Relaxed structures from a DFT study of the Ga vacancy at the Ga core of the 30° Shockley partial in GaAs (F-43m)

They can include metastable forms and reference structures, such as a clean host or a free molecule. Learned potentials proposed many of the starting structures, and made any amorphous part.

The defect in the perfect supercell (As288Ga287, charge +2, net moment 1 μB), relaxed in r2SCAN:
575
Lattice="20.8284 -19.6372 0 20.8284 19.6372 0 0 0 16.0337" pbc="T T T"
As 20.829 -17.179 0
Ga 23.145 -16.361 0
As 16.2 -13.911 -0.001
As 23.144 -13.907 -0.001
Ga 18.514 -13.091 0
Ga 25.458 -13.089 0
As 11.572 -10.638 -0.001
As 18.514 -10.637 0
As 25.458 -10.633 0
Ga 13.886 -9.819 0
Ga 20.827 -9.817 0
Ga 27.769 -9.815 0.006
As 13.885 -7.365 0
As 20.828 -7.363 0.001
As 27.773 -7.36 0.002
Ga 9.258 -6.546 -0.001
Ga 16.199 -6.546 0
Ga 23.139 -6.542 0.003
As 9.256 -4.091 -0.001
As 16.197 -4.091 0
As 23.135 -4.088 0.003
As 30.055 -4.069 0.022
As 37.03 -4.078 0.011
Ga 11.571 -3.275 -0.001
Ga 18.509 -3.272 0.001
Ga 25.443 -3.264 0.007
As 4.628 -0.817 -0.001
As 11.569 -0.818 -0.001
As 18.51 -0.816 -0.001
As 25.449 -0.813 0.004
As 32.398 -0.82 0.001
As 39.342 -0.812 0.002
Ga 0.004 0.006 0
Ga 6.943 0 -0.001
Ga 13.883 -0.003 -0.001
Ga 20.823 0.001 0.001
Ga 27.759 0.01 0.007
Ga 34.711 0.003 0.006
As 6.941 2.456 0
As 13.882 2.456 -0.001
As 20.826 2.456 -0.002
As 27.767 2.46 0.002
As 34.713 2.453 0
Ga 9.254 3.269 0
Ga 23.139 3.275 0
Ga 30.081 3.274 0.002
Ga 37.028 3.274 0
As 9.252 5.728 0.002
As 30.085 5.727 0
Ga 11.564 6.534 0.004
Ga 25.457 6.548 -0.001
Ga 32.4 6.546 0
As 11.561 8.996 0.011
Ga 27.774 9.819 -0.001
As 13.833 12.311 -0.001
Ga 18.525 16.377 0.004
Ga 30.068 -6.507 0.063
Ga 32.358 -3.268 0.062
Ga 19.674 -16.36 2.004
As 19.673 -13.907 2.004
As 26.61 -13.91 2.005
Ga 15.043 -13.091 2.004
Ga 21.987 -13.089 2.004
As 15.043 -10.637 2.004
As 21.986 -10.635 2.004
As 28.92 -10.638 2.009
Ga 10.416 -9.819 2.004
Ga 17.357 -9.818 2.004
Ga 24.298 -9.816 2.005
Ga 31.226 -9.823 2.016
As 10.414 -7.365 2.003
As 17.357 -7.364 2.005
As 24.299 -7.362 2.006
As 31.221 -7.365 2.036
Ga 12.728 -6.547 2.004
Ga 19.67 -6.544 2.006
Ga 26.608 -6.537 2.012
Ga 33.503 -6.506 2.032
As 5.785 -4.091 2.002
As 12.726 -4.092 2.004
As 19.667 -4.089 2.006
As 26.6 -4.085 2.013
As 33.552 -4.069 2.036
Ga 8.101 -3.274 2.003
Ga 15.04 -3.274 2.004
Ga 21.978 -3.27 2.007
Ga 28.9 -3.253 2.03
Ga 35.871 -3.254 2.016
As 1.157 -0.815 2.003
As 8.098 -0.818 2.003
As 15.039 -0.818 2.003
As 21.98 -0.816 2.006
As 28.919 -0.806 2.013
As 35.871 -0.808 2.009
Ga 3.474 0.002 2.004
Ga 10.412 -0.003 2.004
Ga 17.351 0.001 2.002
Ga 24.292 0.005 2.008
Ga 31.234 0.004 2.012
Ga 38.189 0.01 2.007
As 3.47 2.456 2.004
As 10.411 2.454 2.004
As 17.353 2.459 1.999
As 24.296 2.458 2.005
As 31.242 2.455 2.005
As 38.187 2.46 2.005
Ga 5.784 3.272 2.005
Ga 12.724 3.268 2.003
Ga 19.668 3.272 2.001
Ga 26.609 3.277 2.006
Ga 33.556 3.275 2.005
As 12.724 5.727 2.004
As 19.67 5.729 1.999
As 26.613 5.73 2.003
As 33.557 5.728 2.003
Ga 8.093 6.542 2.007
Ga 21.986 6.546 2
Ga 28.928 6.545 2.005
Ga 15.032 6.553 1.991
As 15.034 9.021 1.984
As 21.985 9.002 1.998
As 28.929 8.999 2.003
Ga 17.355 9.821 1.993
Ga 24.302 9.82 2
As 17.336 12.275 1.984
As 24.296 12.274 1.998
Ga 19.662 13.1 1.99
Ga 26.614 13.092 2.001
As 19.671 15.551 2.004
Ga 21.99 16.37 2.003
As 20.829 -17.179 4.008
Ga 23.144 -16.362 4.008
As 16.201 -13.907 4.008
As 23.141 -13.908 4.009
Ga 18.516 -13.088 4.008
Ga 25.454 -13.092 4.009
As 11.572 -10.638 4.008
As 18.515 -10.635 4.009
As 25.452 -10.637 4.01
Ga 13.887 -9.819 4.008
Ga 20.828 -9.816 4.009
Ga 27.76 -9.818 4.013
As 13.885 -7.365 4.008
As 20.829 -7.362 4.01
As 27.759 -7.363 4.019
Ga 9.257 -6.546 4.007
Ga 16.199 -6.546 4.009
Ga 23.141 -6.542 4.013
Ga 30.059 -6.532 4.033
As 9.255 -4.092 4.008
As 16.197 -4.091 4.009
As 23.135 -4.088 4.013
As 30.074 -4.082 4.022
As 37.031 -4.083 4.008
Ga 4.631 -3.271 4.007
Ga 11.57 -3.275 4.008
Ga 18.509 -3.271 4.009
Ga 25.443 -3.266 4.017
Ga 32.379 -3.251 4.034
As 4.628 -0.818 4.007
As 11.568 -0.819 4.008
As 18.509 -0.815 4.007
As 25.45 -0.813 4.013
As 32.396 -0.806 4.018
As 39.345 -0.812 4.008
Ga 0.005 0.006 4.008
Ga 6.943 -0.002 4.008
Ga 13.882 -0.004 4.007
Ga 20.823 0.001 4.009
Ga 27.76 0.011 4.017
Ga 34.711 0.012 4.012
As 6.94 2.454 4.008
As 13.882 2.454 4.006
As 20.825 2.456 4.005
As 27.767 2.461 4.012
As 34.714 2.461 4.01
Ga 9.253 3.268 4.008
Ga 16.194 3.274 4
Ga 23.139 3.275 4.008
Ga 30.083 3.273 4.012
Ga 37.03 3.279 4.009
As 9.252 5.725 4.008
As 16.195 5.735 3.993
As 23.142 5.729 4.004
As 30.086 5.726 4.009
Ga 11.563 6.538 4.007
Ga 18.512 6.545 3.999
Ga 25.456 6.548 4.007
Ga 32.4 6.546 4.009
As 11.566 8.997 4.008
As 18.512 9.002 3.995
As 25.457 9.002 4.004
Ga 13.873 9.818 3.994
Ga 20.829 9.821 3.999
Ga 27.773 9.818 4.007
As 13.887 12.273 3.989
As 20.821 12.275 3.993
As 27.769 12.273 4.006
Ga 16.198 13.105 3.995
Ga 23.141 13.096 4
As 23.143 15.549 4.005
Ga 18.519 16.376 4.007
Ga 19.674 -16.36 6.012
As 19.672 -13.907 6.013
As 26.611 -13.91 6.013
Ga 15.044 -13.089 6.013
Ga 21.986 -13.089 6.013
As 15.044 -10.636 6.013
As 21.985 -10.635 6.015
As 28.921 -10.639 6.013
Ga 10.415 -9.819 6.012
Ga 17.358 -9.817 6.013
Ga 24.296 -9.817 6.015
Ga 31.228 -9.822 6.005
As 10.413 -7.365 6.012
As 17.358 -7.363 6.014
As 24.297 -7.363 6.02
As 31.237 -7.365 6.023
Ga 12.728 -6.547 6.012
Ga 19.671 -6.544 6.015
Ga 26.605 -6.538 6.021
Ga 33.538 -6.531 5.982
As 5.784 -4.091 6.011
As 12.726 -4.092 6.012
As 19.666 -4.089 6.014
As 26.605 -4.086 6.021
As 33.558 -4.084 6.023
Ga 8.1 -3.274 6.012
Ga 15.039 -3.274 6.013
Ga 21.977 -3.27 6.016
Ga 28.912 -3.26 6.021
Ga 35.871 -3.256 6.005
As 1.159 -0.814 6.011
As 8.098 -0.819 6.012
As 15.039 -0.818 6.012
As 21.98 -0.816 6.014
As 28.922 -0.811 6.021
As 35.872 -0.809 6.013
Ga 3.474 0.002 6.012
Ga 10.412 -0.004 6.012
Ga 17.351 0.001 6.011
Ga 24.292 0.005 6.016
Ga 31.233 0.007 6.021
Ga 38.189 0.01 6.011
As 3.471 2.456 6.012
As 10.411 2.452 6.011
As 17.352 2.459 6.006
As 24.296 2.458 6.013
As 31.242 2.457 6.019
As 38.187 2.46 6.013
Ga 5.785 3.271 6.012
Ga 12.724 3.265 6.01
Ga 19.668 3.271 6.008
Ga 26.609 3.279 6.015
Ga 33.556 3.277 6.015
As 12.726 5.723 6.007
As 19.67 5.727 6.002
As 26.612 5.731 6.012
As 33.557 5.729 6.014
Ga 8.094 6.541 6.011
Ga 15.038 6.538 5.999
Ga 21.986 6.546 6.007
Ga 28.929 6.545 6.014
As 15.046 8.996 5.988
As 21.987 9.002 6.002
As 28.929 8.999 6.011
Ga 17.36 9.817 5.998
Ga 24.302 9.821 6.007
As 17.363 12.273 5.988
As 24.296 12.275 6.005
Ga 19.678 13.099 5.999
Ga 26.614 13.092 6.009
As 19.675 15.551 6.007
Ga 21.992 16.371 6.009
As 20.83 -17.179 8.017
Ga 23.145 -16.362 8.017
As 16.201 -13.908 8.018
As 23.143 -13.908 8.018
Ga 18.515 -13.089 8.018
Ga 25.456 -13.091 8.017
As 11.572 -10.638 8.017
As 18.515 -10.636 8.018
As 25.455 -10.636 8.019
Ga 13.886 -9.819 8.017
Ga 20.828 -9.816 8.019
Ga 27.766 -9.82 8.016
As 13.885 -7.365 8.017
As 20.829 -7.362 8.021
As 27.77 -7.365 8.028
Ga 9.257 -6.546 8.016
Ga 16.199 -6.546 8.017
Ga 23.142 -6.542 8.024
Ga 30.074 -6.531 8.013
As 9.255 -4.092 8.016
As 16.196 -4.091 8.017
As 23.136 -4.088 8.021
As 30.077 -4.084 8.028
As 37.036 -4.079 8.004
Ga 4.631 -3.271 8.016
Ga 11.57 -3.275 8.017
Ga 18.508 -3.271 8.018
Ga 25.444 -3.266 8.022
Ga 32.383 -3.267 8.014
As 4.628 -0.817 8.016
As 11.568 -0.819 8.017
As 18.509 -0.815 8.015
As 25.45 -0.814 8.021
As 32.401 -0.816 8.028
As 39.345 -0.811 8.014
Ga 0.006 0.007 8.015
Ga 6.943 -0.002 8.016
Ga 13.882 -0.003 8.017
Ga 20.822 0.001 8.017
Ga 27.761 0.009 8.022
Ga 34.715 0.007 8.016
As 6.94 2.454 8.016
As 13.882 2.455 8.015
As 20.825 2.457 8.013
As 27.767 2.46 8.02
As 34.714 2.457 8.019
Ga 9.254 3.267 8.015
Ga 16.196 3.267 8.012
Ga 23.138 3.275 8.016
Ga 30.082 3.272 8.024
Ga 37.03 3.277 8.017
As 9.252 5.724 8.015
As 16.202 5.728 8.002
As 23.141 5.73 8.012
As 30.086 5.726 8.02
Ga 11.564 6.531 8.009
Ga 18.519 6.537 8.007
Ga 25.456 6.549 8.015
Ga 32.4 6.546 8.018
As 11.564 8.991 8.004
As 18.525 8.994 7.995
As 25.457 9.003 8.013
Ga 13.872 9.791 7.981
Ga 20.839 9.817 8.007
Ga 27.773 9.819 8.015
As 13.921 12.249 7.972
As 20.83 12.272 8.002
As 27.769 12.273 8.014
Ga 16.221 13.116 7.98
Ga 23.149 13.096 8.012
As 23.142 15.548 8.015
Ga 18.527 16.377 8.008
Ga 33.468 -6.483 9.803
Ga 19.674 -16.362 10.021
As 19.672 -13.909 10.022
As 26.613 -13.908 10.022
Ga 15.043 -13.091 10.022
Ga 21.987 -13.09 10.022
As 15.043 -10.638 10.021
As 21.987 -10.635 10.023
As 28.924 -10.637 10.023
Ga 10.415 -9.819 10.021
Ga 17.357 -9.818 10.022
Ga 24.299 -9.816 10.024
As 10.413 -7.365 10.02
As 17.356 -7.364 10.022
As 24.306 -7.362 10.029
As 31.237 -7.38 10.048
Ga 12.728 -6.547 10.021
Ga 19.668 -6.544 10.023
Ga 26.618 -6.537 10.033
As 5.786 -4.09 10.02
As 12.726 -4.092 10.021
As 19.666 -4.089 10.022
As 26.605 -4.086 10.028
As 33.571 -4.081 10.049
Ga 8.102 -3.273 10.021
Ga 15.04 -3.275 10.021
Ga 21.977 -3.269 10.024
Ga 28.908 -3.258 10.023
Ga 35.889 -3.259 10.002
As 1.157 -0.815 10.02
As 8.099 -0.817 10.021
As 15.04 -0.818 10.02
As 21.979 -0.815 10.022
As 28.921 -0.811 10.028
As 35.871 -0.814 10.022
Ga 3.475 0.003 10.021
Ga 10.413 -0.003 10.021
Ga 17.352 -0.001 10.02
Ga 24.291 0.005 10.023
Ga 31.236 -0.006 10.032
Ga 38.19 0.005 10.017
As 31.243 2.448 10.028
As 3.471 2.457 10.021
As 10.412 2.456 10.02
As 17.354 2.457 10.018
As 24.295 2.458 10.021
As 38.186 2.456 10.021
Ga 5.786 3.273 10.021
Ga 12.725 3.265 10.02
Ga 19.669 3.27 10.018
Ga 26.608 3.278 10.023
Ga 33.555 3.273 10.023
As 12.726 5.73 10.017
As 19.672 5.726 10.014
As 26.612 5.731 10.02
As 33.557 5.726 10.022
Ga 8.097 6.542 10.018
Ga 15.042 6.52 10.013
Ga 21.988 6.545 10.017
Ga 28.928 6.547 10.021
As 15.068 9.002 9.972
As 21.989 9.001 10.014
As 28.928 9 10.02
Ga 10.408 9.799 10.002
Ga 17.391 9.795 10.004
Ga 24.305 9.82 10.017
As 17.366 12.25 9.971
As 24.299 12.275 10.017
Ga 19.698 13.101 10.012
Ga 26.617 13.093 10.019
As 19.67 15.549 10.016
Ga 21.994 16.37 10.02
As 20.826 -17.185 12.025
Ga 23.143 -16.364 12.026
As 16.2 -13.912 12.026
As 23.143 -13.909 12.026
Ga 18.514 -13.091 12.026
Ga 25.457 -13.09 12.026
As 11.571 -10.638 12.025
As 18.514 -10.637 12.026
As 25.459 -10.634 12.028
Ga 13.886 -9.819 12.025
Ga 20.827 -9.817 12.026
Ga 27.77 -9.816 12.028
As 13.885 -7.365 12.025
As 20.828 -7.363 12.027
As 27.786 -7.361 12.042
Ga 9.258 -6.546 12.024
Ga 16.198 -6.546 12.026
Ga 23.139 -6.542 12.029
Ga 30.09 -6.515 12.045
As 9.256 -4.091 12.025
As 16.197 -4.091 12.026
As 23.135 -4.088 12.028
As 30.065 -4.076 12.035
As 36.998 -4.103 12.022
Ga 4.635 -3.269 12.024
Ga 11.571 -3.275 12.025
Ga 18.509 -3.272 12.026
Ga 25.443 -3.264 12.03
Ga 32.373 -3.287 12.045
As 4.63 -0.814 12.025
As 11.569 -0.819 12.025
As 18.51 -0.816 12.025
As 25.449 -0.813 12.028
As 32.403 -0.833 12.042
As 39.333 -0.823 12.024
Ga 0.001 -0.002 12.025
Ga 6.947 0.003 12.025
Ga 13.883 -0.005 12.025
Ga 20.823 0.001 12.026
Ga 27.758 0.009 12.03
Ga 34.712 0.001 12.027
As 6.946 2.461 12.025
As 13.883 2.454 12.024
As 20.825 2.456 12.023
As 27.766 2.46 12.027
As 34.713 2.452 12.027
Ga 9.261 3.275 12.025
Ga 16.197 3.267 12.023
Ga 23.139 3.275 12.025
Ga 30.081 3.274 12.028
Ga 37.028 3.273 12.026
As 9.26 5.741 12.024
As 16.201 5.731 12.02
As 23.142 5.729 12.022
As 30.085 5.727 12.026
Ga 11.581 6.541 12.025
Ga 18.521 6.536 12.019
Ga 25.457 6.548 12.024
Ga 32.399 6.546 12.025
As 11.575 9.036 12.022
As 18.525 8.994 12.017
As 25.457 9.002 12.022
Ga 13.916 9.695 11.984
Ga 20.842 9.817 12.019
Ga 27.773 9.819 12.024
As 20.828 12.272 12.019
As 27.77 12.273 12.024
Ga 16.339 13.11 11.985
Ga 23.15 13.097 12.022
As 23.144 15.549 12.023
Ga 18.525 16.36 12.025
As 33.647 -6.608 13.865
Ga 19.669 -16.367 14.03
As 19.67 -13.913 14.029
As 26.621 -13.9 14.03
Ga 15.043 -13.091 14.029
Ga 21.984 -13.092 14.03
As 15.043 -10.638 14.029
As 21.985 -10.637 14.03
As 28.939 -10.615 14.031
Ga 10.415 -9.819 14.029
Ga 17.357 -9.819 14.03
Ga 24.297 -9.817 14.031
As 10.414 -7.365 14.029
As 17.356 -7.364 14.03
As 24.3 -7.362 14.032
Ga 12.728 -6.547 14.029
Ga 19.669 -6.544 14.031
Ga 26.607 -6.536 14.037
As 5.786 -4.09 14.028
As 12.727 -4.092 14.029
As 19.666 -4.09 14.031
As 26.601 -4.085 14.036
Ga 8.102 -3.273 14.029
Ga 15.04 -3.275 14.03
Ga 21.978 -3.27 14.032
Ga 28.903 -3.255 14.042
Ga 35.87 -3.288 14.047
As 1.158 -0.814 14.029
As 8.099 -0.817 14.029
As 15.04 -0.818 14.029
As 21.98 -0.816 14.03
As 28.918 -0.808 14.035
As 35.856 -0.834 14.031
Ga 3.476 0.005 14.029
Ga 10.414 -0.002 14.029
Ga 17.352 -0.001 14.029
Ga 24.291 0.005 14.032
Ga 31.232 0.003 14.036
Ga 38.181 -0.008 14.032
As 38.18 2.447 14.029
As 3.474 2.46 14.029
As 10.412 2.457 14.03
As 17.354 2.457 14.027
As 24.296 2.458 14.03
As 31.241 2.453 14.031
Ga 5.79 3.278 14.03
Ga 12.726 3.266 14.027
Ga 19.67 3.27 14.028
Ga 26.608 3.277 14.031
Ga 33.555 3.274 14.031
As 12.725 5.731 14.031
As 19.673 5.726 14.025
As 26.613 5.73 14.028
As 33.557 5.726 14.029
Ga 15.036 6.537 14.018
Ga 21.988 6.545 14.026
Ga 28.928 6.546 14.029
Ga 8.107 6.555 14.032
As 15.048 9.029 14.026
As 21.989 9 14.025
As 28.929 9 14.028
Ga 10.43 9.826 14.046
Ga 17.378 9.804 14.019
Ga 24.305 9.82 14.027
As 17.335 12.26 14.028
As 24.299 12.274 14.027
Ga 19.681 13.103 14.018
Ga 26.617 13.093 14.028
As 19.669 15.55 14.03
Ga 21.994 16.371 14.027
As 31.261 -7.325 14.081
As 33.527 -4.12 14.081
Ga 4.631 -3.271 16.032
Ga 16.194 3.273 16.028
As 16.198 5.738 16.026
As 23.142 5.729 16.031
Ga 18.517 6.542 16.027
As 18.517 8.999 16.029
As 25.458 9.002 16.031
Ga 13.856 9.825 16.019
Ga 20.834 9.818 16.027
As 20.82 12.273 16.026
As 27.771 12.273 16.032
Ga 16.185 13.119 16.02
Ga 23.143 13.096 16.027
As 23.141 15.549 16.032
